Relaxed structures from a DFT study of interstitial N at the coincidence interface of B20 CoSi(001) with TiN(001)

They can include metastable forms and reference structures, such as a clean host or a free molecule. Learned potentials proposed many of the starting structures, and made any amorphous part.

A periodic cell (Co48N37Si48Ti36), relaxed in r2SCAN with the first 34 atoms held:
169
Lattice="8.7644 0 0 0 8.7644 0 0.3739 -0.2169 22.9423" pbc="T T T"
N 5.925 0.057 19.01
N 5.936 2.935 19.006
N 8.79 2.94 19.036
N 2.962 5.871 19.044
Ti 4.413 7.338 19.049
N 2.968 0.06 19.062
N 8.785 0.053 19.064
N 2.959 2.928 19.065
Ti 4.426 4.424 19.058
Ti 1.547 7.343 19.135
Ti 1.506 1.495 19.152
Ti 1.539 4.403 19.208
Ti 7.34 4.397 19.209
N 8.827 5.878 19.2
Ti 7.326 7.345 19.234
Ti 4.462 1.491 19.299
N 5.85 5.879 19.279
Ti 7.349 1.504 19.689
Co 0.425 5.918 21.166
Co 5.097 5.923 21.295
Si 8.553 8.206 21.546
Co 5.052 1.561 21.612
Si 8.507 3.62 21.563
Si 4.158 3.701 21.565
Si 4.182 8.142 21.558
Co 0.649 1.554 21.657
Si 2.824 1.479 22.137
Si 2.768 5.881 22.097
Si 7.205 1.49 22.332
Co 1.906 3.776 22.336
Si 7.161 5.866 22.259
Co 1.953 8.06 22.337
Co 6.333 3.729 22.407
Co 6.362 8.09 22.392
Co 3.713 3.022 0.733
Si 0.216 5.26 0.716
Si 4.592 5.261 0.702
Co 3.735 7.364 0.679
Co 8.138 7.366 0.678
Si 0.258 0.848 0.782
Si 4.609 0.848 0.776
Co 8.122 3.041 0.78
Si 1.583 3.058 1.541
Si 1.599 7.426 1.526
Co 2.468 0.815 1.615
Co 6.858 0.816 1.626
Si 5.958 3.066 1.573
Co 2.458 5.209 1.584
Co 6.843 5.218 1.61
Si 5.98 7.436 1.551
Co 0.259 1.744 2.904
Co 4.637 1.744 2.898
Si 3.762 3.898 2.933
Co 0.254 6.137 2.88
Co 4.631 6.131 2.871
Si 3.77 8.266 2.932
Si 8.159 8.266 2.937
Si 8.153 3.905 2.951
Si 2.399 1.704 3.748
Si 2.397 6.094 3.732
Si 6.773 6.097 3.745
Si 6.775 1.706 3.757
Co 1.526 3.954 3.794
Co 5.898 3.954 3.801
Co 1.53 8.326 3.794
Co 5.907 8.329 3.8
Si 0.189 0.886 5.124
Si 4.572 0.89 5.14
Co 3.708 3.034 5.077
Co 8.077 3.036 5.075
Si 0.196 5.288 5.114
Si 4.575 5.283 5.118
Co 3.708 7.425 5.087
Co 8.087 7.427 5.086
Si 1.563 3.083 5.913
Si 5.928 3.088 5.935
Si 1.567 7.485 5.946
Co 2.426 0.851 5.995
Co 6.799 0.85 6.004
Co 2.429 5.252 5.964
Co 6.806 5.263 5.98
Si 5.94 7.485 5.952
Co 0.227 1.778 7.244
Co 4.606 1.766 7.3
Si 3.737 3.929 7.305
Si 8.12 3.94 7.268
Co 0.237 6.182 7.256
Co 4.631 6.168 7.264
Si 8.128 8.312 7.343
Si 3.751 8.313 7.353
Si 6.759 1.739 8.131
Co 1.5 3.982 8.073
Co 5.873 4 8.104
Si 2.386 6.12 8.109
Si 6.756 6.134 8.148
Si 2.35 1.721 8.15
Co 1.503 8.38 8.219
Co 5.884 8.388 8.235
Co 3.637 3.031 9.443
Co 8.047 3.099 9.366
Co 3.729 7.38 9.441
Si 8.866 0.951 9.542
Si 0.182 5.272 9.501
Co 8.111 7.439 9.483
Si 4.693 0.997 9.707
Si 4.569 5.285 9.656
Si 1.426 3.131 10.153
Si 5.846 3.122 10.161
Co 2.368 5.225 10.25
Co 6.819 5.201 10.302
Si 1.499 7.349 10.292
Si 6.01 7.399 10.336
Co 2.09 0.961 10.542
Co 6.855 1.039 10.564
N 3.756 -0.002 10.769
Ti 8.843 5.845 12.13
Ti 2.988 2.986 12.331
Ti 8.841 -0.028 12.381
N 7.356 1.424 12.521
Ti 3.056 0.006 12.615
Ti 5.865 -0.046 12.638
N 1.557 1.436 12.566
Ti 5.925 5.881 12.614
Ti 5.905 2.916 12.704
Ti 8.826 2.935 12.672
N 7.418 4.417 12.714
Ti 2.99 5.845 12.667
N 1.53 7.282 12.742
N 4.441 1.517 12.811
N 1.486 4.418 12.796
N 4.44 4.395 12.77
N 7.438 7.275 12.812
N 4.425 7.247 12.851
Ti 7.387 1.445 14.732
N 2.982 0.009 14.812
N 5.923 0.009 14.79
N 8.841 0.014 14.757
Ti 1.534 1.469 14.797
Ti 4.427 1.493 14.824
N 2.97 2.933 14.807
N 5.922 2.936 14.801
N 8.832 2.918 14.774
Ti 1.505 4.381 14.79
Ti 4.432 4.379 14.847
Ti 7.395 4.41 14.811
N 2.976 5.848 14.823
N 5.921 5.847 14.839
Ti 1.504 7.312 14.85
Ti 7.403 7.301 14.802
N 8.836 5.851 14.929
Ti 4.464 7.314 14.863
N 7.372 1.48 16.885
Ti 2.993 0.032 16.973
Ti 8.789 0.026 17.021
Ti 5.928 0.054 16.987
N 1.508 1.48 16.964
N 4.446 1.488 16.998
Ti 2.987 2.943 17.004
Ti 5.923 2.914 16.968
Ti 8.795 2.934 16.966
N 1.508 4.399 17.049
N 4.446 4.399 16.986
N 7.364 4.407 17.033
Ti 2.955 5.854 16.973
Ti 5.915 5.86 17.01
N 1.506 7.335 17.03
N 4.447 7.328 16.987
N 7.365 7.323 17.047
Ti 8.821 5.863 17.072

A periodic cell (Co48N37Si48Ti36), relaxed in r2SCAN with the first 34 atoms held:
169
Lattice="8.7644 0 0 0 8.7644 0 0.3739 -0.2169 22.9423" pbc="T T T"
N 5.925 0.057 19.01
N 5.936 2.935 19.006
N 8.79 2.94 19.036
N 2.962 5.871 19.044
Ti 4.413 7.338 19.049
N 2.968 0.06 19.062
N 8.785 0.053 19.064
N 2.959 2.928 19.065
Ti 4.426 4.424 19.058
Ti 1.547 7.343 19.135
Ti 1.506 1.495 19.152
Ti 1.539 4.403 19.208
Ti 7.34 4.397 19.209
N 8.827 5.878 19.2
Ti 7.326 7.345 19.234
Ti 4.462 1.491 19.299
N 5.85 5.879 19.279
Ti 7.349 1.504 19.689
Co 0.425 5.918 21.166
Co 5.097 5.923 21.295
Si 8.553 8.206 21.546
Co 5.052 1.561 21.612
Si 8.507 3.62 21.563
Si 4.158 3.701 21.565
Si 4.182 8.142 21.558
Co 0.649 1.554 21.657
Si 2.824 1.479 22.137
Si 2.768 5.881 22.097
Si 7.205 1.49 22.332
Co 1.906 3.776 22.336
Si 7.161 5.866 22.259
Co 1.953 8.06 22.337
Co 6.333 3.729 22.407
Co 6.362 8.09 22.392
Co 3.721 3.009 0.723
Si 0.221 5.25 0.704
Si 4.597 5.249 0.692
Co 3.744 7.35 0.665
Co 8.147 7.355 0.665
Si 0.264 0.837 0.771
Si 4.616 0.836 0.766
Co 8.13 3.03 0.77
Si 1.591 3.038 1.526
Si 1.609 7.405 1.512
Si 5.989 7.414 1.536
Co 2.478 0.794 1.597
Co 6.869 0.796 1.609
Si 5.968 3.045 1.561
Co 2.468 5.187 1.568
Co 6.854 5.196 1.594
Co 0.275 1.716 2.884
Co 4.653 1.714 2.88
Si 3.775 3.866 2.916
Si 8.167 3.875 2.934
Co 0.27 6.105 2.86
Co 4.645 6.098 2.851
Si 3.782 8.236 2.906
Si 8.172 8.237 2.912
Si 2.414 1.668 3.724
Si 6.793 1.669 3.736
Si 2.408 6.051 3.708
Si 6.788 6.055 3.718
Co 1.543 3.911 3.772
Co 5.916 3.91 3.778
Co 1.543 8.288 3.765
Co 5.923 8.289 3.765
Co 3.731 2.984 5.05
Co 8.108 2.989 5.047
Co 3.719 7.37 5.037
Co 8.107 7.377 5.042
Si 0.209 0.84 5.098
Si 4.602 0.845 5.107
Si 0.219 5.237 5.084
Si 4.59 5.225 5.086
Co 2.449 0.802 5.944
Si 1.583 3.029 5.893
Si 5.967 3.034 5.914
Co 2.451 5.182 5.939
Co 6.837 5.194 5.933
Si 1.581 7.423 5.903
Si 5.96 7.414 5.884
Co 6.831 0.804 5.962
Co 0.255 1.712 7.225
Si 8.152 3.872 7.246
Co 0.254 6.114 7.215
Co 4.637 6.089 7.203
Co 4.672 1.706 7.259
Si 3.769 3.858 7.286
Si 3.749 8.241 7.266
Si 8.141 8.251 7.313
Co 5.893 8.263 8.043
Si 2.392 1.654 8.078
Co 1.528 3.901 8.073
Co 5.913 3.953 8.08
Si 2.375 6.041 8.078
Si 6.807 6.077 8.065
Co 1.502 8.287 8.126
Si 6.79 1.633 8.173
Co 8.133 3.048 9.345
Co 3.683 7.33 9.331
Co 3.74 2.925 9.412
Si 0.223 5.225 9.502
Co 8.149 7.381 9.474
Si 4.529 0.76 9.622
Si 0.224 0.866 9.589
Si 4.564 5.205 9.598
Si 5.914 3.107 10.147
Si 5.902 7.267 10.116
Si 1.52 2.967 10.153
Co 2.405 5.154 10.246
Co 2.38 0.756 10.251
Co 6.82 5.222 10.268
Si 1.611 7.369 10.345
N 5.653 0.107 10.819
Co 7.146 1.292 10.799
Ti 8.825 5.882 12.116
Ti 2.967 2.946 12.245
Ti 8.878 0.009 12.405
Ti 2.995 5.858 12.586
Ti 5.911 0.03 12.723
Ti 3.021 0.056 12.651
N 7.387 1.488 12.689
Ti 8.835 2.979 12.69
N 7.413 4.454 12.722
N 1.522 7.306 12.708
N 1.516 1.516 12.791
N 4.429 1.532 12.786
Ti 5.873 2.977 12.751
N 1.486 4.449 12.801
N 4.429 4.413 12.763
Ti 5.935 5.876 12.761
N 4.442 7.315 12.785
N 7.418 7.329 12.79
N 2.973 0.031 14.793
N 5.907 0.035 14.849
N 8.838 0.034 14.795
Ti 1.528 1.503 14.798
Ti 4.423 1.511 14.839
Ti 7.388 1.47 14.763
N 5.915 2.96 14.817
N 8.826 2.956 14.81
Ti 1.518 4.424 14.793
Ti 7.392 4.438 14.845
N 2.973 5.878 14.807
N 5.911 5.872 14.841
Ti 1.5 7.33 14.843
N 2.967 2.958 14.857
Ti 4.411 4.399 14.86
N 8.833 5.873 14.936
Ti 4.441 7.329 14.87
Ti 7.403 7.327 14.852
N 7.37 1.494 16.909
Ti 2.985 0.046 16.971
Ti 8.788 0.039 17.033
Ti 5.919 0.062 16.989
N 1.505 1.492 17.003
N 4.439 1.499 17.012
Ti 5.917 2.922 16.968
Ti 8.798 2.946 17.004
Ti 2.982 2.953 17.018
N 4.44 4.41 16.993
N 7.362 4.42 17.045
Ti 2.951 5.865 16.977
Ti 5.909 5.878 16.96
N 1.503 7.344 17.033
N 4.439 7.34 16.992
N 1.504 4.409 17.053
Ti 8.819 5.875 17.075
N 7.363 7.333 17.057

A periodic cell (Co48N37Si48Ti36), relaxed in r2SCAN with the first 34 atoms held:
169
Lattice="8.7644 0 0 0 8.7644 0 0.3739 -0.2169 22.9423" pbc="T T T"
N 5.925 0.057 19.01
N 5.936 2.935 19.006
N 8.79 2.94 19.036
N 2.962 5.871 19.044
Ti 4.413 7.338 19.049
N 2.968 0.06 19.062
N 8.785 0.053 19.064
N 2.959 2.928 19.065
Ti 4.426 4.424 19.058
Ti 1.547 7.343 19.135
Ti 1.506 1.495 19.152
Ti 1.539 4.403 19.208
Ti 7.34 4.397 19.209
N 8.827 5.878 19.2
Ti 7.326 7.345 19.234
Ti 4.462 1.491 19.299
N 5.85 5.879 19.279
Ti 7.349 1.504 19.689
Co 0.425 5.918 21.166
Co 5.097 5.923 21.295
Si 8.553 8.206 21.546
Co 5.052 1.561 21.612
Si 8.507 3.62 21.563
Si 4.158 3.701 21.565
Si 4.182 8.142 21.558
Co 0.649 1.554 21.657
Si 2.824 1.479 22.137
Si 2.768 5.881 22.097
Si 7.205 1.49 22.332
Co 1.906 3.776 22.336
Si 7.161 5.866 22.259
Co 1.953 8.06 22.337
Co 6.333 3.729 22.407
Co 6.362 8.09 22.392
Co 3.733 3.019 0.726
Si 0.232 5.26 0.707
Si 4.608 5.261 0.694
Co 3.754 7.36 0.669
Co 8.155 7.363 0.668
Si 0.276 0.848 0.774
Si 4.628 0.847 0.769
Co 8.141 3.038 0.772
Si 1.605 3.056 1.528
Si 1.623 7.421 1.514
Si 6.005 7.432 1.54
Co 2.492 0.811 1.602
Co 6.883 0.813 1.615
Si 5.984 3.063 1.563
Co 2.481 5.204 1.573
Co 6.867 5.213 1.599
Co 0.296 1.738 2.889
Co 4.678 1.739 2.882
Si 3.801 3.895 2.915
Si 8.192 3.901 2.935
Co 0.292 6.128 2.865
Co 4.67 6.124 2.857
Si 3.807 8.261 2.912
Si 8.196 8.26 2.916
Si 2.441 1.702 3.724
Si 6.822 1.7 3.742
Si 2.439 6.087 3.713
Si 6.816 6.089 3.728
Co 1.568 3.945 3.774
Co 5.946 3.946 3.78
Co 1.57 8.317 3.767
Co 5.953 8.318 3.774
Co 3.764 3.031 5.048
Si 0.245 0.877 5.105
Si 4.638 0.886 5.102
Co 8.139 3.027 5.057
Si 0.25 5.274 5.096
Si 4.635 5.276 5.096
Co 3.769 7.413 5.054
Co 8.141 7.412 5.056
Co 2.493 0.842 5.938
Si 1.619 3.072 5.893
Si 6.002 3.086 5.91
Co 2.49 5.238 5.935
Si 1.621 7.465 5.904
Si 6.008 7.472 5.922
Co 6.866 0.836 5.978
Co 6.869 5.245 5.961
Co 0.292 1.753 7.234
Co 4.701 1.772 7.238
Co 0.29 6.152 7.232
Co 4.716 6.164 7.237
Si 3.812 3.934 7.266
Si 8.187 3.918 7.263
Si 3.835 8.313 7.294
Si 8.191 8.28 7.319
Si 2.449 6.143 8.048
Si 2.459 1.684 8.052
Si 6.825 1.712 8.124
Co 1.567 3.96 8.06
Co 5.952 3.992 8.103
Si 6.858 6.12 8.14
Co 1.564 8.33 8.103
Co 5.984 8.358 8.188
Co 3.749 3.012 9.367
Co 8.133 3.052 9.383
Co 3.804 7.451 9.379
Si 0.298 5.26 9.512
Co 8.215 7.402 9.523
Si 0.215 0.831 9.559
Si 4.657 0.866 9.645
Si 4.737 5.388 9.589
Si 1.454 2.866 10.032
Si 5.927 3.061 10.132
Co 2.423 0.757 10.235
Co 2.567 5.3 10.162
Co 6.904 5.177 10.32
Si 1.663 7.399 10.334
Si 6.069 7.447 10.338
Co 6.883 0.974 10.515
N 2.761 3.605 10.894
Ti 8.798 5.864 12.179
Ti 8.831 0.002 12.264
N 7.349 1.426 12.531
Ti 2.954 5.805 12.545
Ti 2.989 2.897 12.642
Ti 5.889 5.876 12.638
Ti 2.978 -0.006 12.669
Ti 5.872 -0.034 12.688
Ti 5.897 2.919 12.722
N 7.377 4.425 12.716
N 1.49 7.285 12.694
N 1.47 1.482 12.756
N 4.432 1.464 12.754
Ti 8.785 2.958 12.777
N 4.444 4.401 12.822
N 4.372 7.286 12.77
N 7.438 7.295 12.821
N 1.415 4.439 12.865
N 2.955 0.009 14.796
N 5.901 0.002 14.8
N 8.813 0.01 14.821
Ti 7.369 1.441 14.781
Ti 1.487 1.454 14.825
Ti 4.423 1.466 14.837
N 2.954 2.93 14.826
N 5.898 2.933 14.815
N 8.8 2.933 14.826
Ti 1.477 4.414 14.842
Ti 7.354 4.423 14.843
N 2.953 5.856 14.827
N 5.898 5.86 14.834
Ti 4.428 7.308 14.844
Ti 7.387 7.313 14.811
Ti 4.419 4.401 14.872
N 8.807 5.858 14.947
Ti 1.485 7.311 14.853
N 7.355 1.48 16.913
Ti 2.975 0.03 16.97
Ti 8.778 0.027 17.039
Ti 5.915 0.055 16.975
N 1.497 1.48 17
N 4.435 1.486 17.002
Ti 2.979 2.943 16.998
Ti 5.908 2.915 16.974
Ti 8.781 2.933 16.98
N 4.434 4.401 16.995
N 7.35 4.411 17.041
Ti 2.947 5.859 16.98
Ti 5.898 5.867 17.006
N 1.495 7.334 17.034
N 4.432 7.328 16.985
N 1.498 4.405 17.063
Ti 8.809 5.868 17.085
N 7.353 7.324 17.055

A periodic cell (Co48N37Si48Ti36), relaxed in r2SCAN with the first 34 atoms held:
169
Lattice="8.7644 0 0 0 8.7644 0 0.3739 -0.2169 22.9423" pbc="T T T"
N 5.925 0.057 19.01
N 5.936 2.935 19.006
N 8.79 2.94 19.036
N 2.962 5.871 19.044
Ti 4.413 7.338 19.049
N 2.968 0.06 19.062
N 8.785 0.053 19.064
N 2.959 2.928 19.065
Ti 4.426 4.424 19.058
Ti 1.547 7.343 19.135
Ti 1.506 1.495 19.152
Ti 1.539 4.403 19.208
Ti 7.34 4.397 19.209
N 8.827 5.878 19.2
Ti 7.326 7.345 19.234
Ti 4.462 1.491 19.299
N 5.85 5.879 19.279
Ti 7.349 1.504 19.689
Co 0.425 5.918 21.166
Co 5.097 5.923 21.295
Si 8.553 8.206 21.546
Co 5.052 1.561 21.612
Si 8.507 3.62 21.563
Si 4.158 3.701 21.565
Si 4.182 8.142 21.558
Co 0.649 1.554 21.657
Si 2.824 1.479 22.137
Si 2.768 5.881 22.097
Si 7.205 1.49 22.332
Co 1.906 3.776 22.336
Si 7.161 5.866 22.259
Co 1.953 8.06 22.337
Co 6.333 3.729 22.407
Co 6.362 8.09 22.392
Co 3.741 3.019 0.728
Si 0.239 5.261 0.711
Si 4.614 5.262 0.698
Co 3.76 7.36 0.671
Co 8.162 7.362 0.669
Si 0.283 0.849 0.776
Si 4.636 0.849 0.772
Co 8.148 3.039 0.774
Si 1.614 3.057 1.531
Si 1.631 7.423 1.517
Si 6.015 7.434 1.543
Co 2.501 0.812 1.607
Co 6.893 0.813 1.618
Si 5.994 3.065 1.566
Co 2.49 5.204 1.577
Co 6.876 5.214 1.603
Co 0.311 1.74 2.893
Co 4.693 1.739 2.887
Si 3.815 3.896 2.919
Si 8.207 3.903 2.939
Co 0.306 6.129 2.871
Co 4.684 6.125 2.862
Si 3.82 8.263 2.916
Si 8.21 8.262 2.922
Si 2.457 1.703 3.732
Si 6.84 1.702 3.747
Si 2.454 6.088 3.719
Si 6.834 6.091 3.735
Co 1.584 3.947 3.781
Co 5.963 3.949 3.785
Co 1.585 8.318 3.774
Co 5.968 8.321 3.779
Si 0.266 0.88 5.112
Si 4.656 0.886 5.109
Co 3.784 3.032 5.052
Co 8.162 3.03 5.062
Si 0.271 5.276 5.107
Si 4.654 5.279 5.1
Co 3.784 7.415 5.059
Co 8.165 7.413 5.064
Si 1.644 3.079 5.904
Si 6.03 3.089 5.913
Co 2.51 5.243 5.949
Si 1.642 7.467 5.919
Si 6.031 7.479 5.926
Co 2.51 0.839 5.95
Co 6.896 0.84 5.987
Co 6.896 5.248 5.971
Co 0.334 1.763 7.238
Co 4.738 1.771 7.234
Co 4.728 6.169 7.233
Si 3.848 3.933 7.266
Si 8.216 3.914 7.287
Co 0.319 6.155 7.256
Si 3.856 8.32 7.31
Si 8.227 8.297 7.334
Si 2.483 1.683 8.066
Si 6.854 1.728 8.147
Co 1.612 3.964 8.086
Co 5.985 3.985 8.099
Si 2.516 6.133 8.072
Si 6.85 6.142 8.137
Co 1.594 8.324 8.138
Co 6.009 8.379 8.175
Co 3.799 3.01 9.34
Co 8.223 2.991 9.401
Co 3.815 7.461 9.401
Si 0.475 5.397 9.468
Co 8.241 7.426 9.521
Si 0.302 0.869 9.614
Si 4.692 5.337 9.582
Si 4.708 0.882 9.665
Si 1.69 2.962 10.122
Si 5.906 3.076 10.149
Co 2.514 0.785 10.24
Co 2.589 5.202 10.213
Co 6.806 5.274 10.298
Si 6.054 7.469 10.307
Si 1.712 7.402 10.424
Co 6.927 1.008 10.566
N 8.457 4.421 10.7
Ti 8.799 2.995 12.246
Ti 8.746 5.781 12.169
Ti 2.919 2.934 12.3
Ti 8.804 -0.011 12.355
N 7.335 1.45 12.538
Ti 2.979 0.04 12.623
Ti 2.974 5.845 12.569
Ti 5.89 5.87 12.626
N 1.481 7.285 12.632
Ti 5.862 -0.034 12.69
N 4.406 1.488 12.742
Ti 5.86 2.924 12.738
N 4.384 7.301 12.749
N 1.436 1.509 12.797
N 1.447 4.401 12.825
N 4.412 4.391 12.771
N 7.409 7.28 12.825
N 7.359 4.382 12.909
N 2.939 0.021 14.777
N 5.896 0.018 14.793
N 8.808 0.017 14.789
Ti 1.481 1.497 14.759
Ti 4.39 1.49 14.809
Ti 7.382 1.468 14.755
N 2.941 2.939 14.829
N 5.883 2.931 14.814
N 8.796 2.933 14.848
Ti 1.484 4.394 14.776
Ti 4.393 4.39 14.841
Ti 7.357 4.406 14.85
N 2.939 5.858 14.801
N 5.886 5.857 14.841
Ti 1.475 7.322 14.836
Ti 4.423 7.318 14.841
Ti 7.373 7.31 14.813
N 8.809 5.859 14.935
N 7.353 1.482 16.889
Ti 2.971 0.038 16.961
Ti 8.778 0.034 17.028
Ti 5.907 0.052 16.968
N 1.491 1.485 17.004
N 4.428 1.489 16.991
Ti 2.966 2.945 17.015
Ti 5.899 2.915 16.968
Ti 8.783 2.938 17.035
N 4.426 4.401 16.985
Ti 2.945 5.86 16.968
Ti 5.893 5.867 17.006
N 1.494 7.337 17.023
N 4.426 7.332 16.98
N 7.35 7.326 17.049
N 1.492 4.401 17.053
N 7.35 4.41 17.065
Ti 8.809 5.867 17.074

A periodic cell (Co48N37Si48Ti36), relaxed in r2SCAN with the first 34 atoms held:
169
Lattice="8.7644 0 0 0 8.7644 0 0.3739 -0.2169 22.9423" pbc="T T T"
N 5.925 0.057 19.01
N 5.936 2.935 19.006
N 8.79 2.94 19.036
N 2.962 5.871 19.044
Ti 4.413 7.338 19.049
N 2.968 0.06 19.062
N 8.785 0.053 19.064
N 2.959 2.928 19.065
Ti 4.426 4.424 19.058
Ti 1.547 7.343 19.135
Ti 1.506 1.495 19.152
Ti 1.539 4.403 19.208
Ti 7.34 4.397 19.209
N 8.827 5.878 19.2
Ti 7.326 7.345 19.234
Ti 4.462 1.491 19.299
N 5.85 5.879 19.279
Ti 7.349 1.504 19.689
Co 0.425 5.918 21.166
Co 5.097 5.923 21.295
Si 8.553 8.206 21.546
Co 5.052 1.561 21.612
Si 8.507 3.62 21.563
Si 4.158 3.701 21.565
Si 4.182 8.142 21.558
Co 0.649 1.554 21.657
Si 2.824 1.479 22.137
Si 2.768 5.881 22.097
Si 7.205 1.49 22.332
Co 1.906 3.776 22.336
Si 7.161 5.866 22.259
Co 1.953 8.06 22.337
Co 6.333 3.729 22.407
Co 6.362 8.09 22.392
Co 3.711 3.027 0.73
Si 0.215 5.265 0.71
Si 4.591 5.267 0.697
Co 3.733 7.369 0.677
Co 8.136 7.372 0.677
Si 0.255 0.853 0.781
Si 4.608 0.852 0.774
Co 8.12 3.046 0.778
Si 1.58 3.067 1.538
Si 1.597 7.435 1.524
Si 5.978 7.444 1.548
Co 2.465 0.825 1.61
Co 6.855 0.825 1.622
Si 5.957 3.074 1.571
Co 2.456 5.218 1.578
Co 6.841 5.226 1.606
Co 0.252 1.756 2.898
Co 4.633 1.756 2.89
Si 3.759 3.912 2.925
Si 8.15 3.918 2.945
Co 0.25 6.148 2.873
Co 4.627 6.144 2.863
Si 3.765 8.278 2.926
Si 8.154 8.278 2.932
Si 2.392 1.721 3.739
Si 2.393 6.11 3.723
Si 6.77 6.113 3.738
Si 6.77 1.719 3.752
Co 1.521 3.971 3.787
Co 5.895 3.972 3.793
Co 1.524 8.343 3.784
Co 5.901 8.343 3.791
Si 0.181 0.903 5.119
Si 4.565 0.909 5.123
Co 3.698 3.058 5.062
Co 8.072 3.055 5.067
Si 0.193 5.306 5.105
Si 4.571 5.308 5.112
Co 3.699 7.444 5.076
Co 8.079 7.446 5.077
Si 1.555 3.107 5.909
Si 5.923 3.113 5.924
Si 1.557 7.51 5.936
Si 5.934 7.504 5.945
Co 2.419 0.87 5.974
Co 6.792 0.864 5.995
Co 2.426 5.286 5.958
Co 6.801 5.282 5.967
Co 0.214 1.792 7.239
Co 0.23 6.201 7.239
Co 4.588 1.802 7.259
Si 3.725 3.965 7.286
Si 8.106 3.957 7.256
Co 4.606 6.211 7.257
Si 8.116 8.322 7.354
Si 3.737 8.351 7.355
Si 2.344 1.739 8.106
Si 6.695 1.737 8.124
Co 1.503 4.03 8.059
Co 5.833 4.033 8.099
Si 2.385 6.191 8.104
Si 6.75 6.165 8.125
Co 1.493 8.398 8.206
Co 5.875 8.399 8.219
Co 7.965 3.085 9.317
Co 3.623 3.048 9.409
Si 8.868 0.931 9.543
Si 0.201 5.284 9.491
Co 8.136 7.423 9.523
Co 3.687 7.527 9.496
Si 4.56 5.359 9.626
Si 4.495 0.927 9.719
Si 1.499 3.126 10.106
Si 5.779 3.104 10.153
Co 2.431 5.286 10.209
Co 6.735 5.253 10.24
Si 5.957 7.459 10.322
Si 1.564 7.423 10.389
Co 2.154 0.974 10.536
Co 6.769 0.973 10.501
N 8.845 3.874 10.865
Ti 8.834 5.752 12.132
Ti 8.831 -0.026 12.37
N 7.374 1.43 12.51
Ti 3.007 5.827 12.526
N 1.563 1.433 12.555
Ti 3.051 2.919 12.605
Ti 5.941 5.84 12.634
Ti 3.04 -0.033 12.697
Ti 5.903 -0.041 12.71
Ti 5.931 2.895 12.716
Ti 8.834 2.99 12.668
N 1.511 7.254 12.695
N 4.47 1.451 12.754
N 4.464 4.391 12.776
N 4.442 7.271 12.758
N 7.453 7.25 12.816
N 1.543 4.409 12.852
N 7.385 4.41 12.869
N 2.98 0 14.785
N 5.931 -0.006 14.809
N 8.844 0.005 14.767
Ti 7.401 1.445 14.763
Ti 1.518 1.455 14.801
Ti 4.445 1.467 14.817
N 2.986 2.917 14.776
N 5.921 2.923 14.819
N 8.838 2.918 14.806
Ti 1.53 4.399 14.831
N 2.985 5.849 14.825
Ti 1.502 7.297 14.829
Ti 7.413 7.296 14.804
Ti 4.444 4.39 14.856
Ti 7.387 4.409 14.868
N 5.923 5.848 14.859
N 8.839 5.845 14.948
Ti 4.461 7.298 14.854
N 7.373 1.476 16.902
Ti 2.987 0.025 16.952
Ti 8.791 0.024 17.027
Ti 5.928 0.051 16.973
N 1.511 1.475 16.962
N 4.447 1.481 16.992
Ti 2.987 2.938 16.983
Ti 5.923 2.908 16.98
Ti 8.798 2.93 16.99
N 4.447 4.396 16.989
Ti 2.961 5.857 16.983
Ti 5.91 5.861 17.018
N 1.508 7.332 17.026
N 4.445 7.324 16.984
N 1.511 4.397 17.058
N 7.365 4.406 17.058
Ti 8.827 5.861 17.08
N 7.366 7.32 17.053
